Relaxed structures from a DFT study of Mg on Rh's site at the 1/2⟨110⟩ 60° dislocation in Rh (Fm-3m)

They can include metastable forms and reference structures, such as a clean host or a free molecule. Learned potentials proposed many of the starting structures, and made any amorphous part.

The defect in the dipole's cell (MgRh629), relaxed in PBEsol with the first 429 atoms held:
630
Lattice="40.6923 0 -0.6684 1.2043 26.2167 0.6924 0 0 8.0214" pbc="T T T"
Rh 19.523 1.009 -0.283
Rh 21.156 3.115 -0.21
Rh 19.806 7.525 -0.113
Rh 23.121 18.385 0.141
Rh 27.5 18.365 0.097
Rh 2.021 7.829 0.24
Rh 25.531 20.588 0.215
Rh 30.449 20.615 0.274
Rh 27.092 22.721 0.34
Rh 22.22 22.829 0.285
Rh 23.88 24.935 0.37
Rh 31.973 22.773 0.484
Rh 35.343 20.712 0.672
Rh 36.815 22.917 0.705
Rh 2.701 1.299 0.774
Rh 40.088 20.876 0.786
Rh 41.566 23.092 0.764
Rh 7.524 1.367 0.937
Rh 4.237 3.482 0.891
Rh 40.325 14.306 0.942
Rh 38.699 18.637 0.91
Rh 17.13 1.117 1.041
Rh 12.33 1.321 1.006
Rh 9.119 3.534 1.036
Rh 37.264 16.377 1.008
Rh 21.91 0.917 1.071
Rh 18.78 3.206 1.115
Rh 13.991 3.427 1.091
Rh 5.761 5.64 1.101
Rh 34.191 18.426 1.138
Rh 20.435 5.313 1.179
Rh 15.682 5.508 1.171
Rh 10.679 5.668 1.161
Rh 17.535 7.624 1.223
Rh 13.092 7.872 1.235
Rh 8.712 7.89 1.279
Rh 19.139 9.757 1.275
Rh 14.644 9.988 1.295
Rh 10.167 10.113 1.344
Rh 20.701 11.896 1.32
Rh 16.198 12.118 1.341
Rh 4.257 7.856 1.431
Rh 5.706 10.07 1.444
Rh 7.198 12.293 1.428
Rh 11.697 12.292 1.371
Rh 22.263 14.033 1.359
Rh 17.765 14.255 1.383
Rh 13.247 14.443 1.402
Rh 8.709 14.504 1.432
Rh 23.808 16.174 1.398
Rh 19.325 16.389 1.43
Rh 14.805 16.59 1.442
Rh 29.72 18.397 1.384
Rh 2.382 25.305 1.436
Rh 2.685 12.212 1.54
Rh 4.172 14.444 1.496
Rh 1.112 16.556 1.548
Rh 5.676 16.668 1.478
Rh 10.244 16.691 1.451
Rh 25.307 18.332 1.461
Rh 20.916 18.511 1.486
Rh 16.405 18.732 1.489
Rh 2.59 18.792 1.498
Rh 7.199 18.879 1.478
Rh 11.812 18.861 1.483
Rh 22.987 20.644 1.546
Rh 18.137 20.854 1.539
Rh 4.077 21.012 1.474
Rh 13.427 21.012 1.526
Rh 8.749 21.069 1.501
Rh 5.6 23.218 1.488
Rh 7.151 25.407 1.544
Rh 1.209 9.975 1.613
Rh 28.017 20.592 1.568
Rh 24.642 22.739 1.644
Rh 19.818 22.943 1.608
Rh 15.054 23.141 1.586
Rh 10.326 23.24 1.551
Rh 11.919 25.398 1.622
Rh 32.883 20.661 1.745
Rh 29.538 22.744 1.726
Rh 26.279 24.889 1.735
Rh 21.478 25.03 1.687
Rh 16.687 25.248 1.658
Rh 34.413 22.821 1.972
Rh 0.304 1.219 2.051
Rh 1.797 3.434 2.077
Rh 37.731 20.793 2.1
Rh 39.194 23.009 2.075
Rh 40.692 25.222 2.07
Rh 5.11 1.342 2.204
Rh 40.986 18.722 2.196
Rh 9.931 1.367 2.315
Rh 6.673 3.512 2.323
Rh 3.327 5.594 2.303
Rh 41.111 12.137 2.288
Rh 39.531 16.474 2.272
Rh 36.434 18.532 2.334
Rh 19.523 1.009 2.391
Rh 14.732 1.227 2.363
Rh 16.392 3.313 2.441
Rh 11.568 3.517 2.406
Rh 21.156 3.115 2.464
Rh 18.073 5.403 2.511
Rh 13.223 5.612 2.504
Rh 8.193 5.663 2.482
Rh 19.806 7.525 2.561
Rh 15.296 7.746 2.563
Rh 10.905 7.923 2.589
Rh 16.886 9.868 2.619
Rh 31.955 18.4 2.62
Rh 6.492 7.859 2.666
Rh 7.936 10.096 2.723
Rh 12.404 10.082 2.652
Rh 18.446 12.002 2.666
Rh 13.949 12.223 2.691
Rh 9.446 12.31 2.731
Rh 20.013 14.139 2.709
Rh 15.511 14.36 2.73
Rh 4.946 12.263 2.812
Rh 6.442 14.485 2.795
Rh 10.978 14.492 2.751
Rh 21.568 16.268 2.755
Rh 17.072 16.499 2.775
Rh 3.393 16.621 2.843
Rh 7.96 16.694 2.798
Rh 12.528 16.655 2.783
Rh 23.121 18.385 2.815
Rh 27.5 18.365 2.771
Rh 18.676 18.633 2.826
Rh 4.893 18.845 2.82
Rh 14.114 18.809 2.823
Rh 9.506 18.885 2.816
Rh 1.739 20.95 2.801
Rh 6.413 21.054 2.822
Rh 3.238 23.165 2.794
Rh 4.764 25.371 2.82
Rh 2.021 7.829 2.913
Rh 3.464 10.04 2.855
Rh 1.901 14.385 2.884
Rh 25.531 20.588 2.889
Rh 30.449 20.615 2.948
Rh 20.527 20.749 2.879
Rh 15.775 20.943 2.871
Rh 11.086 21.055 2.852
Rh 17.43 23.051 2.935
Rh 7.963 23.243 2.859
Rh 12.687 23.206 2.908
Rh 9.538 25.418 2.928
Rh 27.092 22.721 3.014
Rh 22.22 22.829 2.959
Rh 23.88 24.935 3.044
Rh 19.08 25.14 3.009
Rh 14.3 25.339 2.979
Rh 31.973 22.773 3.157
Rh 35.343 20.712 3.346
Rh 2.701 1.299 3.447
Rh 36.815 22.917 3.379
Rh 41.566 23.092 3.438
Rh 40.088 20.876 3.459
Rh 7.524 1.367 3.611
Rh 4.237 3.482 3.565
Rh 40.325 14.306 3.616
Rh 38.699 18.637 3.584
Rh 21.91 0.917 3.744
Rh 17.13 1.117 3.714
Rh 12.33 1.321 3.679
Rh 9.119 3.534 3.71
Rh 37.264 16.377 3.682
Rh 18.78 3.206 3.788
Rh 13.991 3.427 3.765
Rh 15.682 5.508 3.845
Rh 5.761 5.64 3.775
Rh 10.679 5.668 3.835
Rh 34.191 18.426 3.811
Rh 20.435 5.313 3.852
Rh 17.535 7.624 3.897
Rh 13.092 7.872 3.909
Rh 19.139 9.757 3.949
Rh 8.712 7.89 3.953
Rh 14.644 9.988 3.969
Rh 10.167 10.113 4.018
Rh 20.7 11.896 3.994
Rh 16.198 12.118 4.015
Rh 11.697 12.292 4.044
Rh 22.263 14.033 4.033
Rh 4.257 7.856 4.105
Rh 5.706 10.07 4.117
Rh 7.198 12.293 4.102
Rh 17.765 14.255 4.057
Rh 13.247 14.443 4.076
Rh 8.709 14.504 4.106
Rh 23.808 16.174 4.072
Rh 19.325 16.389 4.104
Rh 14.805 16.59 4.116
Rh 10.244 16.691 4.125
Rh 25.307 18.332 4.135
Rh 29.72 18.397 4.058
Rh 4.077 21.012 4.148
Rh 2.382 25.305 4.11
Rh 2.685 12.212 4.213
Rh 4.172 14.444 4.17
Rh 1.112 16.556 4.222
Rh 5.676 16.668 4.152
Rh 20.916 18.511 4.16
Rh 16.405 18.732 4.162
Rh 2.59 18.792 4.172
Rh 7.199 18.879 4.152
Rh 11.812 18.861 4.156
Rh 22.987 20.644 4.22
Rh 28.017 20.592 4.242
Rh 18.137 20.854 4.213
Rh 13.427 21.012 4.2
Rh 8.749 21.069 4.175
Rh 5.6 23.218 4.161
Rh 10.326 23.24 4.225
Rh 7.151 25.407 4.217
Rh 1.209 9.975 4.286
Rh 24.642 22.739 4.318
Rh 19.818 22.943 4.282
Rh 15.054 23.141 4.26
Rh 16.687 25.248 4.332
Rh 11.919 25.398 4.295
Rh 32.883 20.661 4.419
Rh 29.538 22.744 4.4
Rh 26.279 24.889 4.408
Rh 21.478 25.03 4.36
Rh 34.413 22.821 4.646
Rh 0.304 1.219 4.725
Rh 39.194 23.009 4.749
Rh 40.692 25.222 4.744
Rh 1.797 3.434 4.751
Rh 37.731 20.793 4.774
Rh 5.11 1.342 4.877
Rh 39.531 16.474 4.946
Rh 40.986 18.722 4.87
Rh 14.732 1.227 5.036
Rh 9.931 1.367 4.989
Rh 6.672 3.512 4.996
Rh 3.327 5.594 4.977
Rh 41.111 12.137 4.962
Rh 36.434 18.532 5.008
Rh 19.523 1.009 5.065
Rh 21.156 3.115 5.138
Rh 16.392 3.313 5.115
Rh 11.568 3.517 5.079
Rh 18.073 5.403 5.184
Rh 13.223 5.612 5.177
Rh 8.193 5.663 5.156
Rh 19.806 7.525 5.234
Rh 15.296 7.746 5.237
Rh 6.492 7.859 5.34
Rh 10.905 7.923 5.263
Rh 16.886 9.868 5.293
Rh 12.404 10.082 5.325
Rh 18.446 12.002 5.34
Rh 31.955 18.4 5.294
Rh 7.936 10.096 5.397
Rh 13.949 12.223 5.365
Rh 9.446 12.31 5.404
Rh 20.013 14.139 5.382
Rh 15.511 14.36 5.403
Rh 10.978 14.492 5.425
Rh 21.568 16.268 5.429
Rh 17.072 16.499 5.448
Rh 27.5 18.365 5.445
Rh 3.464 10.04 5.529
Rh 4.946 12.263 5.486
Rh 6.442 14.485 5.469
Rh 3.393 16.621 5.517
Rh 7.96 16.694 5.472
Rh 12.528 16.655 5.456
Rh 23.121 18.385 5.488
Rh 18.676 18.633 5.5
Rh 4.893 18.845 5.494
Rh 14.114 18.809 5.497
Rh 9.506 18.885 5.49
Rh 1.739 20.95 5.475
Rh 15.775 20.943 5.544
Rh 6.413 21.054 5.496
Rh 11.086 21.055 5.526
Rh 3.238 23.165 5.468
Rh 7.963 23.243 5.533
Rh 4.764 25.371 5.494
Rh 2.021 7.829 5.587
Rh 1.901 14.385 5.557
Rh 25.531 20.588 5.563
Rh 30.449 20.615 5.622
Rh 20.527 20.749 5.552
Rh 22.22 22.829 5.633
Rh 17.43 23.051 5.608
Rh 12.687 23.206 5.582
Rh 9.538 25.418 5.602
Rh 27.091 22.721 5.688
Rh 23.88 24.935 5.718
Rh 19.08 25.14 5.682
Rh 14.3 25.339 5.653
Rh 31.973 22.773 5.831
Rh 35.343 20.712 6.02
Rh 2.701 1.299 6.121
Rh 40.088 20.876 6.133
Rh 36.815 22.917 6.052
Rh 41.566 23.092 6.112
Rh 4.237 3.482 6.239
Rh 7.524 1.367 6.284
Rh 40.325 14.306 6.29
Rh 38.699 18.637 6.258
Rh 21.91 0.917 6.418
Rh 17.13 1.117 6.388
Rh 12.33 1.321 6.353
Rh 13.991 3.427 6.438
Rh 9.119 3.534 6.383
Rh 5.761 5.64 6.449
Rh 37.264 16.377 6.356
Rh 18.78 3.206 6.462
Rh 20.435 5.313 6.526
Rh 15.682 5.508 6.518
Rh 10.679 5.668 6.509
Rh 34.191 18.426 6.485
Rh 17.535 7.624 6.571
Rh 8.712 7.89 6.627
Rh 13.092 7.872 6.583
Rh 19.139 9.757 6.622
Rh 14.644 9.988 6.643
Rh 10.167 10.113 6.691
Rh 20.701 11.896 6.667
Rh 16.198 12.118 6.689
Rh 11.697 12.292 6.718
Rh 22.263 14.033 6.706
Rh 17.765 14.255 6.731
Rh 23.808 16.174 6.746
Rh 29.72 18.397 6.731
Rh 4.257 7.856 6.778
Rh 5.706 10.071 6.791
Rh 7.198 12.293 6.775
Rh 4.172 14.444 6.843
Rh 13.247 14.443 6.75
Rh 8.709 14.504 6.78
Rh 19.325 16.389 6.778
Rh 14.805 16.59 6.79
Rh 5.676 16.668 6.826
Rh 10.244 16.691 6.799
Rh 25.307 18.332 6.808
Rh 20.916 18.511 6.834
Rh 16.405 18.732 6.836
Rh 2.59 18.792 6.846
Rh 7.199 18.879 6.826
Rh 11.812 18.861 6.83
Rh 4.077 21.012 6.821
Rh 8.749 21.069 6.848
Rh 5.6 23.218 6.835
Rh 2.382 25.305 6.784
Rh 2.685 12.212 6.887
Rh 1.112 16.556 6.895
Rh 22.987 20.644 6.893
Rh 28.017 20.592 6.915
Rh 18.137 20.854 6.886
Rh 13.427 21.012 6.874
Rh 15.054 23.141 6.934
Rh 10.326 23.24 6.898
Rh 7.151 25.407 6.891
Rh 1.209 9.975 6.96
Rh 24.642 22.739 6.991
Rh 19.818 22.943 6.956
Rh 21.478 25.03 7.035
Rh 16.687 25.248 7.006
Rh 11.919 25.398 6.969
Rh 32.883 20.661 7.092
Rh 29.538 22.743 7.074
Rh 26.279 24.889 7.082
Rh 34.413 22.821 7.319
Rh 0.304 1.219 7.398
Rh 1.797 3.434 7.424
Rh 37.731 20.793 7.447
Rh 39.194 23.009 7.422
Rh 40.692 25.222 7.417
Rh 40.986 18.722 7.544
Rh 5.11 1.342 7.551
Rh 41.111 12.137 7.635
Rh 39.531 16.474 7.62
Rh 14.732 1.227 7.71
Rh 9.931 1.367 7.662
Rh 6.672 3.512 7.67
Rh 3.327 5.594 7.651
Rh 36.434 18.532 7.681
Rh 16.392 3.313 7.788
Rh 11.568 3.517 7.753
Rh 8.193 5.663 7.829
Rh 18.073 5.403 7.858
Rh 13.223 5.612 7.851
Rh 15.296 7.746 7.911
Rh 10.905 7.924 7.936
Rh 6.492 7.859 8.014
Rh 16.886 9.868 7.967
Rh 12.404 10.082 7.999
Rh 18.446 12.002 8.014
Rh 13.949 12.223 8.038
Rh 31.955 18.4 7.967
Rh 7.936 10.096 8.07
Rh 9.446 12.31 8.078
Rh 20.013 14.139 8.057
Rh 15.511 14.36 8.078
Rh 6.442 14.485 8.143
Rh 10.978 14.492 8.1
Rh 21.568 16.268 8.102
Rh 17.072 16.499 8.123
Rh 7.96 16.694 8.146
Rh 12.528 16.655 8.131
Rh 1.739 20.95 8.149
Rh 3.238 23.165 8.142
Rh 3.464 10.04 8.202
Rh 4.946 12.263 8.16
Rh 1.901 14.385 8.232
Rh 3.393 16.621 8.191
Rh 18.676 18.633 8.174
Rh 4.893 18.845 8.168
Rh 14.114 18.809 8.171
Rh 9.506 18.885 8.164
Rh 20.527 20.749 8.227
Rh 15.775 20.943 8.219
Rh 6.413 21.054 8.171
Rh 11.086 21.055 8.2
Rh 7.963 23.243 8.207
Rh 4.764 25.371 8.168
Rh 17.43 23.051 8.283
Rh 12.687 23.206 8.256
Rh 14.3 25.339 8.327
Rh 9.538 25.418 8.276
Rh 19.08 25.14 8.357
Rh 39.641 9.878 -0.3
Rh 29.058 0.845 -0.17
Rh 24.29 0.857 -0.246
Rh 25.88 3.014 -0.177
Rh 22.782 5.243 -0.151
Rh 38.209 7.617 -0.202
Rh 35.101 9.699 -0.172
Rh 36.582 11.95 -0.235
Rh 33.526 14.047 -0.165
Rh 33.831 0.945 -0.06
Rh 30.61 3.034 -0.111
Rh 35.336 3.163 -0.057
Rh 27.459 5.186 -0.125
Rh 32.14 5.224 -0.105
Rh 36.815 5.379 -0.078
Rh 24.393 7.395 -0.106
Rh 28.994 7.375 -0.108
Rh 33.638 7.465 -0.129
Rh 25.968 9.564 -0.075
Rh 30.531 9.606 -0.108
Rh 21.406 9.667 -0.066
Rh 27.503 11.75 -0.056
Rh 32.039 11.814 -0.12
Rh 38.601 1.123 0.007
Rh 40.089 3.337 0.003
Rh 22.964 11.813 -0.026
Rh 24.514 13.965 0.006
Rh 29.013 13.967 -0.05
Rh 26.045 16.142 0.033
Rh 28.684 24.888 0.439
Rh 33.509 24.954 0.602
Rh 0.868 5.543 0.702
Rh 38.302 25.13 0.701
Rh 40.471 7.722 1.048
Rh 38.846 12.044 1.031
Rh 26.675 0.84 1.122
Rh 23.522 3.049 1.141
Rh 37.374 9.78 1.109
Rh 35.791 14.114 1.095
Rh 31.446 0.884 1.229
Rh 28.234 2.999 1.189
Rh 25.124 5.201 1.197
Rh 29.781 5.179 1.227
Rh 34.459 5.312 1.247
Rh 22.096 7.447 1.226
Rh 26.701 7.369 1.234
Mg 31.313 7.405 1.231
Rh 35.921 7.534 1.185
Rh 32.829 9.655 1.205
Rh 34.318 11.884 1.165
Rh 31.266 13.991 1.238
Rh 32.747 16.216 1.196
Rh 36.212 1.033 1.311
Rh 32.972 3.086 1.255
Rh 37.709 3.246 1.306
Rh 39.173 5.462 1.281
Rh 23.683 9.601 1.267
Rh 28.261 9.553 1.251
Rh 25.233 11.764 1.298
Rh 29.769 11.774 1.255
Rh 26.765 13.945 1.32
Rh 28.275 16.161 1.327
Rh 31.099 24.912 1.845
Rh 35.906 25.034 1.999
Rh 24.289 0.857 2.427
Rh 39.641 9.878 2.374
Rh 36.583 11.949 2.441
Rh 38.059 14.213 2.351
Rh 35.003 16.28 2.437
Rh 29.059 0.845 2.506
Rh 25.88 3.014 2.5
Rh 22.783 5.243 2.523
Rh 27.459 5.186 2.548
Rh 38.209 7.618 2.471
Rh 35.101 9.699 2.501
Rh 33.526 14.046 2.512
Rh 33.83 0.945 2.613
Rh 30.611 3.034 2.561
Rh 35.337 3.163 2.616
Rh 32.14 5.223 2.584
Rh 36.815 5.379 2.595
Rh 24.393 7.395 2.566
Rh 28.992 7.375 2.581
Rh 33.637 7.465 2.556
Rh 25.968 9.564 2.598
Rh 30.53 9.606 2.579
Rh 21.406 9.667 2.607
Rh 27.503 11.75 2.617
Rh 22.964 11.813 2.647
Rh 32.039 11.813 2.554
Rh 29.013 13.967 2.622
Rh 30.506 16.186 2.607
Rh 38.601 1.123 2.68
Rh 40.089 3.337 2.677
Rh 24.514 13.965 2.68
Rh 26.045 16.142 2.706
Rh 28.684 24.887 3.112
Rh 33.508 24.954 3.276
Rh 0.867 5.543 3.376
Rh 38.302 25.13 3.375
Rh 40.47 7.723 3.723
Rh 38.847 12.044 3.705
Rh 26.672 0.837 3.796
Rh 23.521 3.049 3.815
Rh 37.376 9.783 3.782
Rh 34.31 11.869 3.838
Rh 35.793 14.118 3.769
Rh 31.444 0.881 3.902
Rh 28.248 3.013 3.863
Rh 32.98 3.078 3.934
Rh 25.12 5.198 3.87
Rh 29.805 5.211 3.893
Rh 34.47 5.305 3.924
Rh 22.097 7.448 3.901
Rh 26.691 7.371 3.913
Rh 31.317 7.41 3.909
Rh 35.931 7.532 3.862
Rh 23.682 9.602 3.94
Rh 28.252 9.56 3.928
Rh 32.813 9.624 3.872
Rh 29.765 11.784 3.934
Rh 31.268 13.996 3.911
Rh 32.747 16.216 3.869
Rh 36.213 1.032 3.985
Rh 37.71 3.245 3.979
Rh 39.175 5.461 3.955
Rh 25.233 11.764 3.971
Rh 26.764 13.946 3.993
Rh 28.275 16.159 4.002
Rh 31.099 24.911 4.519
Rh 35.906 25.035 4.674
Rh 39.641 9.878 5.047
Rh 38.059 14.212 5.025
Rh 24.29 0.858 5.101
Rh 38.198 7.618 5.146
Rh 36.579 11.948 5.114
Rh 35.003 16.28 5.112
Rh 29.059 0.849 5.179
Rh 25.885 3.016 5.172
Rh 30.611 3.039 5.235
Rh 22.781 5.244 5.197
Rh 27.463 5.188 5.222
Rh 32.136 5.244 5.25
Rh 24.405 7.395 5.241
Rh 29.012 7.379 5.246
Rh 33.62 7.461 5.225
Rh 30.533 9.587 5.246
Rh 35.097 9.697 5.175
Rh 32.038 11.809 5.227
Rh 33.527 14.042 5.184
Rh 33.825 0.956 5.287
Rh 35.344 3.161 5.291
Rh 36.82 5.374 5.27
Rh 25.964 9.569 5.272
Rh 21.406 9.667 5.281
Rh 22.964 11.813 5.321
Rh 27.497 11.752 5.292
Rh 29.015 13.956 5.296
Rh 30.506 16.186 5.281
Rh 38.601 1.123 5.354
Rh 40.089 3.337 5.35
Rh 24.514 13.965 5.353
Rh 26.044 16.142 5.38
Rh 28.685 24.888 5.786
Rh 33.51 24.954 5.949
Rh 0.867 5.543 6.049
Rh 38.302 25.131 6.048
Rh 40.47 7.723 6.394
Rh 38.846 12.044 6.378
Rh 35.793 14.118 6.441
Rh 26.672 0.837 6.467
Rh 23.521 3.049 6.489
Rh 28.248 3.013 6.538
Rh 25.12 5.198 6.545
Rh 35.93 7.533 6.528
Rh 37.376 9.783 6.457
Rh 34.31 11.87 6.515
Rh 32.748 16.216 6.543
Rh 31.444 0.88 6.577
Rh 32.979 3.078 6.599
Rh 29.805 5.211 6.584
Rh 34.47 5.305 6.592
Rh 39.175 5.461 6.63
Rh 22.097 7.447 6.573
Rh 26.691 7.371 6.578
Rh 31.318 7.41 6.574
Rh 23.682 9.602 6.615
Rh 28.252 9.56 6.596
Rh 32.812 9.625 6.562
Rh 25.233 11.764 6.647
Rh 29.766 11.784 6.599
Rh 31.267 13.997 6.586
Rh 36.213 1.032 6.66
Rh 37.71 3.245 6.655
Rh 26.764 13.946 6.668
Rh 28.276 16.159 6.673
Rh 31.099 24.911 7.193
Rh 35.906 25.035 7.345
Rh 38.059 14.212 7.699
Rh 35.003 16.28 7.785
Rh 30.506 16.186 7.955

The defect in the perfect supercell (MgRh242), relaxed in PBEsol with the first 39 atoms held:
243
Lattice="20.8401 0 1.3369 11.5778 19.6482 1.3369 0 0 8.0214" pbc="T T T"
Rh 6.947 6.549 1.337
Rh 8.49 8.733 1.337
Rh 7.719 4.366 2.674
Rh 9.262 6.549 2.674
Rh 6.175 8.733 2.674
Rh 10.806 8.733 2.674
Rh 16.981 10.916 2.674
Rh 21.612 10.916 2.674
Rh 18.525 13.099 2.674
Rh 20.068 15.282 2.674
Rh 6.947 6.549 4.011
Rh 8.49 8.733 4.011
Rh 19.296 10.916 4.011
Rh 23.928 10.916 4.011
Rh 20.84 13.099 4.011
Rh 7.719 4.366 5.348
Rh 9.262 6.549 5.348
Rh 6.175 8.733 5.348
Rh 10.806 8.733 5.348
Rh 16.981 10.916 5.348
Rh 21.612 10.916 5.348
Rh 18.525 13.099 5.348
Rh 20.068 15.282 5.348
Rh 6.947 6.549 6.685
Rh 8.49 8.733 6.685
Rh 19.296 10.916 6.685
Rh 23.928 10.916 6.685
Rh 20.84 13.099 6.685
Rh 7.719 4.366 8.021
Rh 9.262 6.549 8.021
Rh 6.175 8.733 8.021
Rh 10.806 8.733 8.021
Rh 16.981 10.916 8.021
Rh 21.612 10.916 8.021
Rh 18.525 13.099 8.021
Rh 20.068 15.282 8.021
Rh 19.296 10.916 9.358
Rh 23.928 10.916 9.358
Rh 20.84 13.099 9.358
Rh 0.022 0.001 0.007
Rh 2.329 0 1.341
Rh 6.945 0 1.338
Rh 11.573 -0.001 1.337
Rh 16.188 -0.001 1.344
Rh 3.863 2.187 1.336
Rh 8.491 2.182 1.337
Rh 13.123 2.183 1.336
Rh 17.746 2.202 1.345
Rh 5.405 4.368 1.337
Rh 10.034 4.367 1.337
Rh 14.666 4.366 1.337
Rh 11.577 6.549 1.337
Rh 16.207 6.554 1.336
Rh 13.122 8.732 1.336
Rh 10.034 10.915 1.337
Rh 14.665 10.917 1.336
Rh 11.579 13.094 1.336
Rh 13.121 15.282 1.337
Rh 4.624 0.001 2.675
Rh 9.261 -0.001 2.675
Rh 13.88 0.001 2.678
Rh 18.525 0.001 2.678
Rh 1.543 2.182 2.674
Rh 6.177 2.183 2.674
Rh 10.804 2.184 2.674
Rh 15.438 2.182 2.677
Rh 20.062 2.174 2.665
Rh 3.087 4.366 2.674
Rh 12.349 4.367 2.673
Rh 16.976 4.38 2.678
Rh 21.612 4.366 2.673
Rh 4.632 6.55 2.674
Rh 13.892 6.551 2.674
Rh 18.526 6.553 2.673
Rh 23.156 6.55 2.675
Rh 15.437 8.733 2.675
Rh 20.069 8.734 2.674
Rh 24.699 8.733 2.674
Rh 7.718 10.914 2.674
Rh 12.35 10.916 2.675
Rh 26.242 10.915 2.674
Rh 9.26 13.095 2.673
Rh 13.895 13.097 2.674
Rh 23.155 13.098 2.674
Rh 27.787 13.095 2.676
Rh 10.811 15.27 2.678
Rh 15.438 15.282 2.673
Rh 24.696 15.28 2.675
Rh 29.33 15.28 2.674
Rh 30.88 17.446 2.682
Rh 12.349 17.465 2.677
Rh 16.982 17.464 2.674
Rh 21.611 17.464 2.674
Rh 26.24 17.465 2.674
Rh 2.329 -0.001 4.006
Rh 6.948 0.001 4.01
Rh 11.585 0 4.01
Rh 16.209 0.002 4.01
Rh 3.863 2.187 4.011
Rh 8.491 2.183 4.011
Rh 13.118 2.188 4.011
Rh 17.751 2.182 4.011
Rh 5.405 4.367 4.011
Rh 10.034 4.367 4.011
Rh 14.66 4.368 4.011
Rh 19.296 4.365 4.011
Rh 16.211 6.543 4.011
Rh 20.84 6.549 4.011
Rh 11.577 6.551 4.011
Rh 13.121 8.733 4.011
Rh 17.752 8.734 4.011
Rh 22.384 8.733 4.01
Rh 10.035 10.915 4.011
Rh 14.666 10.915 4.011
Rh 11.576 13.106 4.011
Rh 16.21 13.098 4.011
Rh 25.471 13.098 4.012
Rh 13.127 15.28 4.011
Rh 17.753 15.281 4.011
Rh 22.382 15.281 4.011
Rh 27.015 15.283 4.01
Rh 14.669 17.46 4.011
Rh 19.296 17.465 4.011
Rh 23.924 17.462 4.011
Rh 28.565 17.475 4.003
Rh 11.578 19.646 4.011
Rh 0.022 0.001 5.341
Rh 4.636 0.001 5.348
Rh 9.264 0 5.347
Rh 13.88 0 5.343
Rh 18.524 -0.001 5.344
Rh 1.547 2.184 5.348
Rh 6.176 2.184 5.347
Rh 10.805 2.184 5.348
Rh 15.438 2.183 5.345
Rh 3.091 4.368 5.347
Rh 12.349 4.367 5.349
Rh 16.976 4.379 5.343
Rh 21.612 4.366 5.348
Rh 4.632 6.551 5.348
Rh 13.892 6.551 5.348
Rh 18.527 6.554 5.348
Rh 23.157 6.551 5.347
Rh 15.437 8.732 5.346
Rh 20.069 8.735 5.347
Rh 24.699 8.732 5.348
Rh 7.718 10.915 5.348
Rh 12.35 10.916 5.347
Rh 26.243 10.915 5.348
Rh 9.261 13.095 5.349
Rh 13.895 13.098 5.348
Rh 23.155 13.098 5.348
Rh 27.787 13.1 5.348
Rh 10.811 15.269 5.343
Rh 15.438 15.282 5.349
Rh 24.7 15.282 5.348
Rh 29.331 15.284 5.348
Rh 12.35 17.466 5.345
Rh 16.983 17.465 5.348
Rh 21.61 17.465 5.348
Rh 26.244 17.467 5.348
Rh 30.877 17.466 5.347
Rh 20.062 2.174 5.355
Rh 2.321 0.001 6.684
Rh 6.946 0 6.685
Rh 11.573 0 6.685
Rh 16.187 -0.001 6.677
Rh 3.86 2.184 6.684
Rh 8.491 2.182 6.684
Rh 13.123 2.183 6.685
Rh 17.747 2.202 6.676
Rh 5.404 4.367 6.685
Rh 10.033 4.366 6.685
Rh 14.666 4.366 6.685
Rh 19.297 4.369 6.685
Rh 11.577 6.549 6.684
Rh 16.208 6.554 6.686
Rh 20.84 6.554 6.683
Rh 13.122 8.731 6.685
Rh 17.753 8.734 6.684
Rh 22.385 8.734 6.685
Rh 10.034 10.915 6.685
Rh 14.665 10.917 6.685
Rh 11.579 13.095 6.686
Rh 16.21 13.099 6.684
Rh 25.471 13.098 6.684
Rh 13.121 15.283 6.685
Rh 17.753 15.282 6.684
Rh 22.383 15.281 6.684
Rh 27.015 15.283 6.685
Rh 14.665 17.465 6.686
Rh 19.296 17.466 6.685
Rh 23.924 17.462 6.686
Rh 28.565 17.475 6.693
Rh 4.636 0 8.021
Rh 9.263 0 8.021
Rh 13.889 -0.001 8.021
Mg 18.524 0 8.021
Rh 1.547 2.185 8.021
Rh 6.176 2.184 8.021
Rh 10.807 2.184 8.021
Rh 15.447 2.176 8.021
Rh 20.083 2.204 8.021
Rh 3.091 4.368 8.023
Rh 12.35 4.367 8.021
Rh 16.981 4.37 8.022
Rh 21.622 4.38 8.021
Rh 13.893 6.549 8.021
Rh 18.525 6.549 8.021
Rh 23.154 6.546 8.021
Rh 4.632 6.551 8.021
Rh 15.437 8.734 8.021
Rh 20.068 8.734 8.021
Rh 24.699 8.732 8.022
Rh 7.719 10.915 8.022
Rh 12.35 10.914 8.022
Rh 26.244 10.916 8.022
Rh 9.262 13.099 8.022
Rh 13.894 13.099 8.022
Rh 23.155 13.098 8.022
Rh 27.787 13.095 8.02
Rh 10.806 15.278 8.021
Rh 15.438 15.282 8.021
Rh 24.696 15.281 8.02
Rh 29.33 15.28 8.022
Rh 30.881 17.447 8.014
Rh 12.34 17.472 8.022
Rh 16.98 17.465 8.021
Rh 21.611 17.464 8.022
Rh 26.24 17.464 8.022
Rh 19.297 4.369 9.358
Rh 20.84 6.554 9.359
Rh 17.753 8.734 9.358
Rh 22.383 8.732 9.358
Rh 16.21 13.099 9.358
Rh 25.473 13.102 9.359
Rh 17.754 15.282 9.358
Rh 22.383 15.281 9.358
Rh 27.006 15.269 9.359
Rh 28.544 17.445 9.359
Rh 14.664 17.465 9.358
Rh 19.296 17.466 9.358
Rh 23.927 17.464 9.358
